Relaxed surfaces of MgZnSi2P4 (I-4)

Miller indices refer to the conventional cell with roughly a = 5.6 Å, c = 10.4 Å. A slab's termination, or an adsorbate's site, needn't be the most stable one. Unless it was free, the lattice is the bulk crystal's, which may come from another functional.

A (001) slab (6 Mg, 24 P, 12 Si and 6 Zn atoms), relaxed in r2SCAN+rVV10 with the first 20 atoms held:
48
Lattice="5.5091 0 0 0 11.0182 0 0 0 29.9175" pbc="T T F"
P 4.085 1.539 12.359
P 1.424 3.97 12.359
P 4.085 7.048 12.359
P 1.424 9.479 12.359
Zn 2.755 0 13.619
Si 0 2.755 13.619
Zn 2.755 5.509 13.619
Si 0 8.264 13.619
P 1.216 1.331 14.879
P 4.294 4.178 14.879
P 1.216 6.84 14.879
P 4.294 9.687 14.879
Si 0 0 16.219
Mg 2.755 2.755 16.219
Si 0 5.509 16.219
Mg 2.755 8.264 16.219
P 4.178 1.216 17.558
P 1.331 4.294 17.558
P 4.178 6.725 17.558
P 1.331 9.803 17.558
P 0.86 4.815 7.135
P 4.603 6.262 7.14
Si 2.728 5.538 8.371
Si 2.057 10.477 8.539
Zn 0.253 3.174 8.631
Zn 5.191 7.926 8.629
P 1.599 1.429 9.514
P 3.855 4.046 9.668
P 1.597 7.009 9.686
P 3.923 9.66 9.65
Mg 5.499 5.509 10.947
Mg 0.002 0.028 10.973
Si 2.727 2.715 11.034
Si 2.789 8.296 11.041
Si 2.764 0.017 18.796
Si 2.755 5.509 18.828
Zn 5.464 8.255 18.835
Zn 5.489 2.751 18.88
P 1.563 1.363 20.075
P 3.875 4.092 20.14
P 3.87 9.536 20.082
P 1.477 6.845 20.198
Si 1.939 8.849 20.986
Mg 5.451 0.012 21.458
Si 2.763 2.643 21.513
Mg 0.25 5.019 21.456
P 4.597 1.945 22.809
P 0.967 3.199 22.928

A (110) slab (5 Mg, 20 P, 10 Si and 5 Zn atoms), relaxed in r2SCAN+rVV10 with the first 16 atoms held:
40
Lattice="6.4966 0 0 -1.8249 6.2351 0 0 0 32.0786" pbc="T T F"
P 0.184 2.48 13.069
Mg 0 0 13.15
Si 2.336 3.118 13.15
P 2.343 5.362 13.232
P 3.359 2.249 14.951
Si 3.248 0 15.098
Zn -0.912 3.118 15.098
P -0.704 5.497 15.245
Si 0 0 17.046
Mg 2.336 3.118 17.046
P 2.52 5.597 16.964
P 0.008 2.244 17.128
P -0.802 5.367 18.847
Zn 3.248 0 18.994
Si -0.912 3.118 18.994
P 3.457 2.38 19.141
P 3.314 2.268 6.827
P -0.81 5.642 7.294
Si 3.02 0.355 7.728
Zn 5.255 3.282 7.696
Mg 2.367 3.049 9.083
Si 6.484 0.013 9.199
P 2.51 5.549 9.182
P 0.023 2.255 9.38
P -0.825 5.386 11.033
Si -0.918 3.137 11.225
Zn 1.4 6.234 11.23
P 3.441 2.398 11.309
P 0.186 2.483 20.876
Si 2.335 3.139 20.93
P 2.328 5.384 21.02
Mg -1.81 6.212 20.969
P 3.364 2.264 22.726
Si 3.238 0.015 22.908
Zn -0.888 3.062 22.964
P -0.714 5.472 23.145
Si 6.247 0.437 24.412
Mg 2.153 3.273 24.633
P 2.439 5.779 24.832
P -0.106 2.408 25.176

A (102) slab (9 Mg, 36 P, 18 Si and 9 Zn atoms), relaxed in r2SCAN+rVV10 with the first 24 atoms held:
72
Lattice="5.5091 0 0 0 15.1501 0 0 0 29.6667" pbc="T T F"
P 4.085 9.176 12.832
Zn 0 3.349 12.914
P 3.97 5.182 12.917
Mg 0 7.137 12.914
Si 0 10.924 12.914
P 4.294 12.825 12.853
Si 0 14.712 12.914
P 4.178 1.365 13.054
P 1.539 3.246 14.744
P 1.331 14.747 14.722
Si 2.755 1.346 14.804
Si 2.755 5.134 14.804
Zn 2.755 8.921 14.804
P 1.216 10.754 14.807
Mg 2.755 12.709 14.804
P 1.424 6.937 14.944
P 4.085 5.169 16.613
P 4.294 8.818 16.634
P 3.97 1.175 16.698
Mg 0 3.13 16.695
Si 0 6.918 16.695
Si 0 10.705 16.695
Zn 0 14.493 16.695
P 4.178 12.509 16.835
P 1.078 7.764 6.941
P 1.615 11.261 6.936
P 1.054 3.548 7.032
P 1.233 14.857 7.282
Mg 2.318 5.622 7.484
Zn 2.381 1.774 7.689
Si 2.343 9.292 7.68
Si 2.434 13.099 7.804
Si 0.059 3.569 8.98
Mg 0.032 11.098 8.951
P 4.27 1.698 9.074
Zn 0.041 7.301 9.112
Si 5.471 14.97 9.139
P 4.17 5.358 9.185
P 3.991 9.165 9.164
P 4.131 13.143 9.151
P 1.274 3.632 10.915
Si 2.775 5.325 10.994
P 1.556 7.236 10.967
Si 2.753 9.134 11.044
P 1.213 14.774 11.022
Mg 2.735 1.617 11.05
P 1.382 10.917 11.111
Zn 2.698 12.902 11.088
Mg 2.721 8.685 18.542
P 1.343 10.758 18.503
Si 2.763 1.126 18.598
Zn 2.759 4.894 18.593
P 1.18 6.728 18.615
Si 2.747 12.535 18.555
P 1.49 14.407 18.581
P 1.412 2.925 18.73
P 4.118 1.157 20.403
P 3.99 12.34 20.435
P 4.263 4.782 20.463
Si 5.477 6.65 20.517
Zn 5.483 10.52 20.452
Si 0.061 2.906 20.581
P 4.211 8.541 20.602
Mg 0.078 14.291 20.726
Si 2.388 8.601 21.783
Si 2.38 12.34 21.943
Zn 2.362 0.948 21.99
Mg 2.41 4.586 22.12
P 1.236 6.833 22.363
P 1.373 10.43 22.467
P 0.918 2.679 22.587
P 1.508 14.043 22.841
